Relaxed surfaces of SnMg7Ag16Ge8Se32 (P-4)

Miller indices refer to the conventional cell with roughly a = 11.9 Å, c = 11.4 Å. A slab's termination, or an adsorbate's site, needn't be the most stable one. Unless it was free, the lattice is the bulk crystal's, which may come from another functional.

A (201) slab (32 Ag, 16 Ge, 14 Mg, 64 Se and 2 Sn atoms), relaxed in r2SCAN with the first 42 atoms held:
128
Lattice="12.0519 0 0 0 26.005 0 0 0 25.0754" pbc="T T F"
Se 1.718 11.044 10.588
Ag 0 2.125 11.052
Ag 2.991 8.795 11.091
Ag 6.026 2.312 11.15
Ag 9.083 8.862 11.15
Ag 0 15.315 11.15
Ag 6.026 15.502 11.248
Ag 2.969 21.844 11.19
Ag 9.061 21.757 11.169
Se 1.481 19.695 11.502
Se 4.4 0.293 11.67
Se 10.331 0.287 11.707
Se 1.323 6.826 11.68
Se 7.391 6.875 11.713
Se 10.324 13.397 11.698
Se 7.362 19.825 11.697
Se 4.487 13.423 11.752
Ag 9.026 17.841 12.351
Ag 3.003 4.893 12.526
Ag 9.049 4.915 12.485
Ag 6.003 11.331 12.455
Ag 11.946 11.435 12.536
Ag 3.026 17.742 12.54
Ag 6.049 24.324 12.474
Ag 0.106 24.45 12.513
Se 1.41 2.837 13.162
Se 7.423 2.93 13.308
Se 4.41 9.34 13.286
Se 10.446 9.376 13.336
Se 10.334 22.626 13.303
Se 1.374 15.795 13.351
Se 7.458 15.878 13.387
Se 4.404 22.376 13.35
Mg 3.039 0.933 13.762
Mg 8.98 0.938 13.802
Mg 0 7.407 13.815
Mg 6.026 7.417 13.82
Mg 3.072 13.916 13.849
Sn 0 20.42 13.82
Mg 6.026 20.43 13.825
Mg 9.012 13.881 13.867
Se 1.721 11.824 14.509
Se 1.187 18.646 7.793
Se 1.072 5.587 7.944
Se 4.19 12.31 7.928
Se 7.291 18.744 7.95
Se 4.277 25.193 7.921
Se 7.366 5.718 7.97
Se 10.423 12.139 8.017
Se 10.291 25.219 7.957
Sn 0.351 10.331 8.287
Ag 2.781 7.31 8.403
Se 1.589 1.57 9.039
Mg 5.707 10.731 9.031
Se 7.544 1.56 9.104
Mg 8.581 3.851 9.125
Se 7.583 14.581 9.148
Mg 8.582 16.923 9.07
Mg 2.573 16.996 9.054
Se 10.611 21.113 9.125
Mg 5.614 23.434 9.079
Mg 11.624 23.444 9.095
Mg 2.561 3.881 9.171
Se 4.882 8.308 9.218
Se 10.7 8.282 9.184
Se 1.601 14.647 9.186
Se 4.561 21.135 9.151
Ge 12.035 19.312 9.639
Ge 6.007 19.383 9.748
Ge 3.033 25.83 9.744
Ge 6.11 6.305 9.793
Ge 11.889 6.357 9.842
Ge 9.053 12.847 9.776
Ge 8.994 25.814 9.764
Ge 3.063 12.935 9.855
Se 10.69 17.424 10.379
Se 4.633 17.497 10.421
Se 7.671 23.905 10.446
Se 1.641 23.967 10.448
Se 10.667 4.391 10.459
Se 4.648 4.504 10.454
Se 7.706 10.968 10.467
Se 10.786 5.281 14.478
Se 4.711 5.365 14.519
Se 7.691 11.762 14.542
Se 10.604 18.081 14.528
Se 4.682 18.311 14.566
Se 1.738 24.829 14.603
Se 7.567 24.926 14.61
Ge 0.128 3.391 15.128
Ge 3.004 9.894 15.138
Ge 5.973 3.415 15.155
Ge 9.048 9.893 15.188
Ge 12.011 16.29 15.205
Ge 6.039 16.447 15.21
Ge 8.971 23.076 15.172
Ge 3.155 23.019 15.291
Se 10.783 1.448 15.56
Se 1.797 7.883 15.644
Se 7.773 7.918 15.685
Se 4.766 14.463 15.747
Se 7.766 21.019 15.667
Se 4.419 1.768 15.775
Se 10.732 14.326 15.779
Ag 8.79 5.411 16.027
Se 1.946 21.067 16.012
Ag 2.751 5.182 16.067
Ag 5.704 11.941 16.106
Ag 11.783 11.871 16.078
Ag 2.655 18.48 16.108
Ag 11.737 25.034 16.094
Ag 5.562 25.495 16.088
Ag 8.696 18.525 16.154
Ag 8.952 2.622 16.735
Ag 5.899 9.095 16.787
Ag 11.975 9.052 16.757
Ag 8.906 15.639 16.833
Ag 2.894 15.657 16.831
Ag 11.977 22.243 16.81
Ag 6.001 22.294 16.835
Se 1.019 3.832 17.187
Se 6.983 4.05 17.215
Se 3.92 10.511 17.247
Se 10.004 10.466 17.281
Se 0.882 17.027 17.268
Se 6.933 17.063 17.321
Se 9.95 23.593 17.266
Se 4.093 23.759 17.332

A (201) slab (32 Ag, 16 Ge, 14 Mg, 64 Se and 2 Sn atoms), relaxed in r2SCAN with the first 48 atoms held:
128
Lattice="12.0519 0 0 0 26.005 0 0 0 24.4575" pbc="T T F"
Ag 0 12.335 10.43
Ag 9.061 5.962 10.547
Ag 6.026 12.522 10.528
Ag 2.991 19.005 10.469
Ag 9.083 19.072 10.528
Ag 0 25.524 10.528
Ag 2.969 6.049 10.568
Ag 6.026 25.711 10.626
Se 1.481 3.9 10.88
Se 4.4 10.503 11.048
Se 7.362 4.029 11.075
Se 10.331 10.497 11.085
Se 1.323 17.036 11.058
Se 7.391 17.085 11.091
Se 4.487 23.633 11.13
Se 10.324 23.607 11.076
Ag 9.026 2.046 11.729
Ag 6.003 21.541 11.833
Ag 3.026 1.947 11.918
Ag 6.049 8.529 11.852
Ag 0.106 8.655 11.891
Ag 3.003 15.103 11.904
Ag 9.049 15.124 11.863
Ag 11.946 21.645 11.914
Se 1.41 13.047 12.54
Se 1.374 0 12.729
Se 4.404 6.58 12.728
Se 10.334 6.831 12.681
Se 7.423 13.14 12.686
Se 4.41 19.55 12.664
Se 10.446 19.585 12.714
Se 7.458 0.083 12.765
Mg 3.039 11.143 13.14
Sn 0 4.624 13.198
Mg 6.026 4.635 13.203
Mg 8.98 11.148 13.18
Mg 0 17.617 13.193
Mg 6.026 17.627 13.198
Mg 3.072 24.126 13.227
Mg 9.012 24.09 13.245
Se 10.571 2.308 13.925
Se 4.69 2.541 13.92
Se 10.729 15.532 13.933
Se 1.721 22.034 13.887
Se 7.651 22.008 13.913
Se 1.728 9.086 13.98
Se 7.565 9.145 13.971
Se 4.661 15.587 13.954
Se 1.2 2.831 7.182
Se 7.297 2.946 7.339
Se 4.273 9.398 7.302
Se 10.291 9.419 7.34
Se 1.249 15.924 7.334
Se 7.313 15.915 7.386
Se 4.216 22.379 7.402
Se 10.354 22.357 7.395
Sn 0.264 20.508 7.606
Mg 2.576 1.14 8.416
Mg 8.577 1.101 8.448
Se 1.616 11.823 8.447
Se 4.564 5.344 8.538
Se 10.619 5.314 8.51
Mg 5.617 7.643 8.453
Mg 11.632 7.645 8.469
Se 7.573 11.805 8.509
Mg 8.623 14.121 8.527
Mg 2.599 14.175 8.504
Se 4.573 18.289 8.498
Mg 5.585 20.608 8.491
Se 10.704 18.455 8.577
Se 1.607 24.807 8.577
Se 7.55 24.79 8.552
Ge 12.037 3.501 9.016
Ge 5.999 3.577 9.126
Ge 8.989 10.031 9.134
Ge 3.026 10.056 9.115
Ge 12.007 16.555 9.128
Ge 6.017 16.55 9.175
Ge 9.001 23.024 9.165
Ge 3.033 23.052 9.26
Se 10.686 1.624 9.761
Se 4.621 1.698 9.799
Se 7.671 8.115 9.831
Se 1.642 8.178 9.834
Se 7.652 21.132 9.836
Se 10.706 14.63 9.866
Se 4.656 14.67 9.89
Se 1.584 21.208 9.952
Ge 0.05 13.627 14.433
Ge 8.967 7.28 14.539
Ge 6.036 13.708 14.529
Ge 3.045 20.145 14.519
Ge 9.042 20.15 14.546
Ge 12.005 0.52 14.574
Ge 6.038 0.665 14.581
Ge 3.122 7.225 14.656
Se 4.739 11.741 15.023
Se 10.767 11.689 14.986
Se 7.749 5.244 15.063
Se 1.733 18.184 15.055
Se 7.752 18.174 15.077
Se 4.752 24.7 15.135
Se 10.721 24.572 15.169
Ag 2.658 2.683 15.448
Se 1.926 5.279 15.398
Ag 11.773 22.127 15.441
Ag 11.725 9.239 15.46
Ag 2.653 15.702 15.5
Ag 8.738 15.711 15.495
Ag 5.697 22.189 15.517
Ag 8.676 2.743 15.564
Ag 5.74 9.352 15.691
Ag 8.939 12.888 16.138
Ag 11.954 6.453 16.192
Ag 2.883 12.869 16.168
Ag 5.897 19.35 16.203
Ag 11.926 19.345 16.187
Ag 2.878 25.888 16.218
Ag 8.885 25.871 16.222
Ag 5.947 6.457 16.253
Se 0.875 1.273 16.637
Se 9.935 7.827 16.637
Se 0.877 14.226 16.594
Se 6.906 1.285 16.709
Se 6.952 14.275 16.651
Se 3.913 20.751 16.656
Se 9.954 20.761 16.657
Se 3.997 7.892 16.783

A (101) slab (32 Ag, 16 Ge, 14 Mg, 64 Se and 2 Sn atoms), relaxed in r2SCAN with the first 64 atoms held:
128
Lattice="12.0519 0 0 0 16.6734 0 0 0 31.238" pbc="T T F"
Ag 6.026 4.127 11.517
Se 4.41 14.311 11.474
Se 10.446 14.328 11.533
Se 1.481 8.018 13.101
Ag 9.026 5.99 13.311
Se 7.362 8.078 13.326
Ag 9.061 10.078 13.445
Se 7.641 12.338 13.36
Se 1.606 12.396 13.38
Ge 3.044 14.301 13.42
Ge 9.008 14.282 13.438
Se 7.651 16.239 13.444
Se 1.721 16.272 13.428
Mg 3.072 1.792 13.473
Mg 9.012 1.752 13.479
Ag 3.026 5.836 13.458
Ag 2.969 10.154 13.493
Se 1.374 3.731 13.603
Se 7.458 3.798 13.664
Se 4.4 14.22 15.375
Se 10.331 14.202 15.408
Ag 0 16.153 15.376
Se 10.642 1.704 15.474
Se 4.629 1.87 15.524
Ge 12.005 3.652 15.519
Se 10.571 5.534 15.475
Se 4.69 5.757 15.545
Sn 0 7.962 15.528
Mg 6.026 7.97 15.537
Ag 6.049 12.092 15.503
Ag 6.026 16.299 15.528
Ge 6.039 3.787 15.567
Ag 0.106 12.198 15.581
Se 4.404 9.965 15.71
Se 10.334 10.218 15.745
Se 1.323 3.732 17.476
Se 7.391 3.767 17.523
Ag 2.991 5.786 17.549
Se 7.648 8.053 17.538
Ag 9.049 1.663 17.627
Ag 9.083 5.83 17.626
Mg 8.98 14.148 17.6
Mg 3.039 14.156 17.561
Se 1.41 16.151 17.602
Ag 3.003 1.63 17.658
Ge 3.109 9.99 17.719
Ge 8.943 10.059 17.653
Se 1.728 11.938 17.698
Se 7.565 11.996 17.708
Se 1.718 8.077 17.792
Se 7.423 16.193 17.77
Se 10.677 14.19 19.543
Se 10.324 9.951 19.598
Se 4.594 14.248 19.613
Ge 0.047 16.108 19.55
Se 10.729 1.386 19.718
Mg 0 3.598 19.684
Mg 6.026 3.606 19.692
Ag 6.003 7.751 19.653
Se 4.487 9.959 19.657
Ag 0 11.943 19.692
Ge 6.013 16.15 19.688
Se 4.661 1.432 19.756
Ag 11.946 7.824 19.763
Se 10.274 1.461 7.613
Sn 9.205 15.739 7.868
Se 7.01 12.269 8.827
Se 1.58 0.188 9.025
Se 1.155 12.454 8.967
Se 1.674 4.028 9.055
Se 7.297 0.274 9.229
Se 1.196 8.206 9.221
Se 7.571 3.993 9.264
Ge 8.888 2.044 9.416
Se 7.286 8.174 9.416
Ag 8.864 13.519 9.804
Ag 2.308 14.515 9.844
Ge 2.539 2.045 9.872
Ag 2.56 10.538 9.881
Ag 8.609 10.533 9.861
Mg 8.624 6.138 10.034
Mg 2.533 6.253 10.034
Ag 0.145 3.851 11.213
Ge 12.039 8.204 11.231
Mg 0.142 12.331 11.212
Mg 6.133 12.339 11.18
Ag 0.081 16.49 11.247
Se 10.352 1.934 11.315
Se 4.389 2.017 11.28
Se 10.783 6.147 11.326
Se 4.635 6.283 11.366
Ge 5.991 8.262 11.361
Se 4.648 10.2 11.441
Se 10.703 10.154 11.408
Ag 5.967 16.378 11.414
Se 4.443 5.62 19.74
Se 10.407 5.58 19.882
Ag 6.094 12.045 19.991
Ag 8.644 1.55 21.191
Se 1.818 3.513 21.544
Se 7.426 15.954 21.607
Ge 3.091 5.538 21.709
Se 1.69 7.505 21.711
Se 7.697 7.553 21.701
Mg 2.934 9.711 21.728
Ag 2.927 14.45 21.741
Se 1.042 16.165 21.67
Ge 8.962 5.529 21.812
Mg 9.026 9.701 21.807
Se 7.438 3.688 21.853
Se 1.485 11.879 21.886
Ag 9.583 14.211 21.904
Se 7.753 11.993 22.031
Ag 3.199 0.988 22.098
Ge 5.598 11.853 22.837
Ag 12.033 4.411 22.953
Ag 5.541 7.561 23.08
Ag 11.64 7.383 23.155
Ge 11.655 11.784 23.223
Mg 5.496 15.973 23.26
Ag 5.178 3.157 23.447
Se 4.64 9.914 23.664
Se 4.162 5.532 23.763
Se 10.688 9.754 23.784
Se 4.508 13.645 23.765
Se 10.025 5.509 23.915
Se 10.771 13.625 24.116
Se 4.294 1.032 24.44

A (110) slab (32 Ag, 16 Ge, 14 Mg, 64 Se and 2 Sn atoms), relaxed in r2SCAN with the first 64 atoms held:
128
Lattice="11.5218 0 0 0 17.044 0 0 0 29.6623" pbc="T T F"
Se 1.716 0.168 11.428
Ag 8.556 2.064 11.476
Ge 2.985 2.165 11.459
Se 1.516 4.049 11.512
Ag 2.836 6.4 11.537
Se 1.511 12.593 11.51
Se 7.158 12.875 11.515
Ge 8.537 14.812 11.526
Se 7.206 16.794 11.497
Ge 8.665 6.404 11.591
Se 7.309 8.36 11.554
Se 1.457 8.699 11.583
Ge 2.857 10.621 11.573
Ag 8.686 10.676 11.569
Ag 2.966 14.829 11.626
Se 7.297 4.465 11.659
Se 4.316 2.193 13.441
Se 10.065 6.415 13.513
Se 4.213 10.659 13.529
Se 9.806 14.782 13.523
Sn 0 0 13.691
Ag 5.761 0 13.691
Ag 0.043 4.214 13.706
Mg 5.749 4.322 13.714
Mg 0 8.522 13.691
Ag 5.761 8.522 13.691
Mg 5.749 12.722 13.667
Ag 0.043 12.83 13.675
Se 9.806 2.262 13.858
Se 4.213 6.385 13.852
Se 10.065 10.629 13.868
Se 4.316 14.85 13.94
Se 7.297 12.579 15.722
Ag 2.966 2.215 15.755
Ge 2.857 6.423 15.808
Ag 8.686 6.368 15.812
Se 1.457 8.345 15.798
Se 7.309 8.684 15.828
Ag 2.836 10.644 15.845
Ge 8.665 10.639 15.79
Se 7.206 0.25 15.884
Ge 8.537 2.232 15.856
Se 7.158 4.169 15.866
Se 1.511 4.451 15.871
Se 1.516 12.995 15.869
Ge 2.985 14.879 15.923
Ag 8.556 14.98 15.905
Se 1.716 16.876 15.953
Se 10.006 2.179 17.74
Se 4.225 6.491 17.747
Se 10.011 10.703 17.761
Mg 5.772 8.545 17.891
Se 4.364 14.868 17.86
Ag 11.478 17.029 17.905
Ag 5.55 4.261 17.952
Mg 11.51 4.261 17.952
Ag 11.478 8.537 17.998
Se 4.364 10.698 18.043
Mg 0.011 12.783 17.952
Ag 5.972 12.783 17.952
Mg 5.772 17.021 18.012
Se 10.011 14.863 18.142
Se 4.225 2.031 18.156
Se 10.006 6.343 18.163
Se 7.069 3.77 6.83
Ge 8.717 1.901 6.862
Se 1.543 8.246 6.945
Se 7.389 12.617 6.925
Se 1.472 16.739 7.004
Se 7.052 0.029 7.084
Se 1.313 4.457 7.341
Se 1.376 12.936 7.315
Se 7.19 8.709 7.388
Ag 2.305 2.02 7.949
Ag 2.345 10.524 7.942
Ge 8.124 10.706 7.914
Ge 2.468 14.905 7.902
Ag 8.204 14.94 7.858
Ag 8.489 5.422 8.005
Ge 2.415 6.39 7.983
Ag 5.958 12.621 9.114
Se 9.863 2.072 9.197
Ag 0.234 8.462 9.214
Mg 5.845 0.003 9.269
Ag 0.135 0.223 9.252
Ag 6.331 4 9.276
Se 4.322 6.189 9.273
Se 10.051 10.59 9.251
Se 4.329 14.823 9.267
Se 4.389 2.16 9.548
Mg 11.379 4.056 9.503
Mg 5.736 8.384 9.489
Mg 11.426 12.765 9.47
Se 10.111 6.355 9.681
Se 4.304 10.548 9.675
Se 10.079 14.925 9.717
Se 1.593 4.15 19.963
Se 7.322 8.43 19.985
Se 1.584 8.704 20
Ge 2.954 10.7 20.002
Se 1.626 12.684 19.958
Se 7.375 16.913 20.036
Se 1.487 0.137 20.088
Ge 2.827 2.109 20.104
Se 7.234 4.43 20.08
Ge 8.581 6.404 20.077
Ge 8.662 14.905 20.126
Ag 8.929 2.181 20.24
Ag 8.929 10.648 20.218
Se 7.359 12.9 20.176
Ag 3.198 6.444 20.258
Ag 3.183 15.009 20.326
Ag 11.092 3.787 21.493
Ag 5.292 8.141 21.533
Ag 11.11 12.43 21.53
Ag 5.304 16.748 21.575
Mg 11.022 0.222 21.721
Mg 5.19 4.493 21.672
Mg 5.249 13.033 21.676
Se 4.265 10.658 21.919
Se 4.186 2.133 21.996
Se 10.035 6.317 21.96
Se 10.057 14.875 21.993
Sn 0.086 8.505 22.301
Se 9.949 10.431 22.576
Se 9.727 2.064 22.694
Se 3.975 6.36 22.712
Se 4.064 14.88 22.74

A (110) slab (32 Ag, 16 Ge, 14 Mg, 64 Se and 2 Sn atoms), relaxed in r2SCAN with the first 64 atoms held:
128
Lattice="11.5218 0 0 0 17.044 0 0 0 29.6623" pbc="T T F"
Se 1.716 0.168 11.428
Ag 8.556 2.064 11.476
Ge 2.985 2.165 11.459
Se 1.516 4.049 11.512
Ag 2.836 6.4 11.537
Se 1.511 12.593 11.51
Se 7.158 12.875 11.515
Ge 8.537 14.812 11.526
Se 7.206 16.794 11.497
Ge 8.665 6.404 11.591
Se 7.309 8.36 11.554
Se 1.457 8.699 11.583
Ge 2.857 10.621 11.573
Ag 8.686 10.676 11.569
Ag 2.966 14.829 11.626
Se 7.297 4.465 11.659
Se 4.316 2.193 13.441
Se 10.065 6.415 13.513
Se 4.213 10.659 13.529
Se 9.806 14.782 13.523
Sn 0 0 13.691
Ag 5.761 0 13.691
Ag 0.043 4.214 13.706
Mg 5.749 4.322 13.714
Mg 0 8.522 13.691
Ag 5.761 8.522 13.691
Mg 5.749 12.722 13.667
Ag 0.043 12.83 13.675
Se 9.806 2.262 13.858
Se 4.213 6.385 13.852
Se 10.065 10.629 13.868
Se 4.316 14.85 13.94
Se 7.297 12.579 15.722
Ag 2.966 2.215 15.755
Ge 2.857 6.423 15.808
Ag 8.686 6.368 15.812
Se 1.457 8.345 15.798
Se 7.309 8.684 15.828
Ag 2.836 10.644 15.845
Ge 8.665 10.639 15.79
Se 7.206 0.25 15.884
Ge 8.537 2.232 15.856
Se 7.158 4.169 15.866
Se 1.511 4.451 15.871
Se 1.516 12.995 15.869
Ge 2.985 14.879 15.923
Ag 8.556 14.98 15.905
Se 1.716 16.876 15.953
Se 10.006 2.179 17.74
Se 4.225 6.491 17.747
Se 10.011 10.703 17.761
Mg 5.772 8.545 17.891
Se 4.364 14.868 17.86
Ag 11.478 17.029 17.905
Ag 5.55 4.261 17.952
Mg 11.51 4.261 17.952
Ag 11.478 8.537 17.998
Se 4.364 10.698 18.043
Mg 0.011 12.783 17.952
Ag 5.972 12.783 17.952
Mg 5.772 17.021 18.012
Se 10.011 14.863 18.142
Se 4.225 2.031 18.156
Se 10.006 6.343 18.163
Se 7.065 3.771 6.833
Ge 8.706 1.902 6.874
Se 1.54 8.243 6.944
Se 7.386 12.615 6.924
Se 1.471 16.736 7.006
Se 7.05 0.027 7.084
Se 1.315 4.454 7.342
Se 1.376 12.934 7.316
Se 7.189 8.708 7.388
Ag 2.341 10.52 7.943
Ge 8.123 10.705 7.916
Ge 2.468 14.902 7.902
Ag 8.203 14.936 7.857
Ag 2.305 2.015 7.95
Ag 8.485 5.423 8.007
Ge 2.413 6.389 7.984
Ag 5.959 12.618 9.115
Se 9.863 2.071 9.197
Ag 0.235 8.462 9.215
Mg 5.843 0.002 9.271
Ag 0.133 0.218 9.257
Ag 6.321 4.009 9.279
Se 4.321 6.19 9.273
Se 10.051 10.589 9.251
Se 4.33 14.821 9.266
Se 4.389 2.16 9.548
Mg 11.38 4.057 9.502
Mg 5.736 8.385 9.49
Mg 11.426 12.764 9.471
Se 10.111 6.354 9.68
Se 4.302 10.547 9.673
Se 10.078 14.924 9.715
Se 1.578 4.142 19.976
Se 7.316 8.424 19.982
Se 1.564 8.702 20.016
Ge 2.949 10.678 20
Se 1.624 12.671 19.964
Se 7.374 16.909 20.042
Se 1.5 0.126 20.082
Ge 2.824 2.107 20.102
Se 7.243 4.423 20.067
Ge 8.585 6.404 20.08
Ge 8.661 14.896 20.126
Ag 8.946 2.182 20.24
Ag 8.951 10.618 20.215
Se 7.371 12.887 20.165
Ag 3.163 6.441 20.252
Ag 3.185 14.981 20.324
Ag 11.04 3.901 21.516
Ag 5.28 8.12 21.522
Ag 11.102 12.404 21.528
Ag 5.282 16.772 21.567
Mg 11.026 0.198 21.7
Mg 5.212 4.484 21.66
Mg 5.264 12.997 21.655
Se 4.261 10.638 21.92
Se 4.179 2.137 21.999
Se 9.996 6.352 21.984
Se 10.057 14.862 21.991
Sn 0.127 8.516 22.397
Se 9.931 10.419 22.581
Se 9.77 2.061 22.677
Se 3.968 6.332 22.697
Se 4.098 14.86 22.723

A (210) slab (32 Ag, 16 Ge, 14 Mg, 64 Se and 2 Sn atoms), relaxed in r2SCAN with the first 53 atoms held:
128
Lattice="11.5218 0 0 0 26.9489 0 0 0 25.0441" pbc="T T F"
Mg 5.749 1.297 10.449
Ag 11.478 14.822 10.441
Ag 0.043 1.396 10.491
Mg 5.772 14.781 10.541
Ag 8.686 21.54 10.475
Ge 2.857 21.593 10.488
Se 9.806 3.297 10.963
Se 10.006 16.956 10.978
Se 1.516 9.92 11.052
Se 1.457 23.419 11.086
Se 7.309 23.732 11.222
Se 7.297 10.268 11.323
Se 4.225 16.684 11.327
Se 4.316 3.23 11.381
Sn 0 5.39 11.838
Ag 5.761 5.39 11.838
Ag 2.836 12.143 11.818
Ag 5.55 18.864 11.838
Mg 11.51 18.864 11.838
Ge 8.665 25.599 11.804
Ge 8.665 12.129 11.872
Ag 2.836 25.586 11.857
Se 4.316 7.55 12.295
Se 4.225 21.044 12.349
Se 7.297 0.511 12.353
Se 7.309 13.997 12.454
Se 1.516 0.859 12.624
Se 1.457 14.309 12.59
Se 9.806 7.483 12.713
Se 10.006 20.773 12.697
Mg 5.772 22.948 13.135
Ag 0.043 9.383 13.185
Mg 5.749 9.482 13.226
Ge 2.857 16.136 13.188
Ag 8.686 16.189 13.201
Ag 11.478 22.906 13.234
Ge 2.985 2.63 13.271
Ag 8.556 2.731 13.286
Se 10.065 11.531 13.698
Se 10.011 25.036 13.694
Se 1.511 18.026 13.751
Se 7.158 18.292 13.845
Se 1.716 4.515 13.931
Se 7.206 4.933 13.998
Se 4.213 11.396 14.01
Se 4.364 24.942 13.96
Mg 0.011 0 14.533
Ag 5.972 0 14.533
Ag 2.966 6.838 14.497
Mg 0 13.474 14.533
Ag 5.761 13.474 14.533
Ge 8.537 20.126 14.468
Ag 2.966 20.111 14.569
Se 1.149 11.701 7.342
Se 1.158 25.147 7.349
Se 10.088 4.357 7.354
Se 10.049 18.093 7.384
Se 9.258 22.505 8.018
Se 1.104 15.551 8.121
Se 1.204 2.037 8.174
Ag 10.834 6.628 8.252
Se 9.463 8.834 8.259
Se 6.971 2.273 8.358
Ge 2.003 13.475 8.438
Se 7.025 15.924 8.528
Ag 10.642 20.375 8.479
Mg 6.819 21.587 8.518
Ge 2.073 26.885 8.453
Se 4.445 8.817 8.571
Se 4.226 22.121 8.55
Ag 8.717 0.599 8.839
Mg 6.986 8.388 8.945
Ag 8.73 14.196 8.925
Ge 8.522 4.013 8.985
Mg 11.318 10.354 9.122
Ge 8.618 17.652 9.095
Mg 11.23 23.794 9.074
Se 6.938 5.762 9.497
Se 1.704 6.336 9.467
Ag 2.445 3.788 9.622
Se 4.05 13.139 9.573
Ag 2.276 17.272 9.646
Se 4.088 26.481 9.614
Se 7.105 19.395 9.781
Se 1.394 19.794 9.799
Ag 5.193 24.168 9.755
Ag 5.154 10.881 9.976
Se 10.147 12.523 10.073
Se 10.218 26.012 10.076
Ag 8.981 7.234 10.361
Ge 3.015 8.133 10.364
Ge 8.574 6.808 14.629
Se 4.522 2.21 15.02
Se 4.371 15.73 14.962
Se 7.147 21.997 15.125
Ag 10.995 4.134 15.245
Ag 10.906 17.639 15.231
Se 1.562 22.381 15.195
Se 7.096 8.573 15.344
Se 1.395 8.914 15.33
Se 9.914 1.796 15.431
Ag 8.104 11.035 15.382
Se 9.92 15.269 15.44
Ag 8.043 24.51 15.364
Ge 2.896 10.71 15.945
Mg 5.627 17.853 15.911
Ge 3.025 24.216 15.872
Mg 5.497 4.465 15.992
Ag 2.998 0.652 16.186
Ag 2.927 14.125 16.158
Se 9.975 19.74 16.339
Se 10.044 6.192 16.46
Mg 1.128 6.668 16.502
Se 1.252 12.37 16.549
Se 1.328 25.822 16.498
Ge 7.875 1.411 16.581
Ge 7.896 14.862 16.583
Ag 4.982 21.47 16.567
Ag 4.826 7.995 16.667
Se 6.951 12.804 16.862
Se 6.993 26.276 16.926
Se 3.55 5.808 17.007
Se 3.78 19.254 16.974
Sn 1.263 20.519 17.122
Se 4.395 23.765 17.624
Se 7.021 3.177 17.694
Se 4.334 10.326 17.662
Se 7.041 16.625 17.693
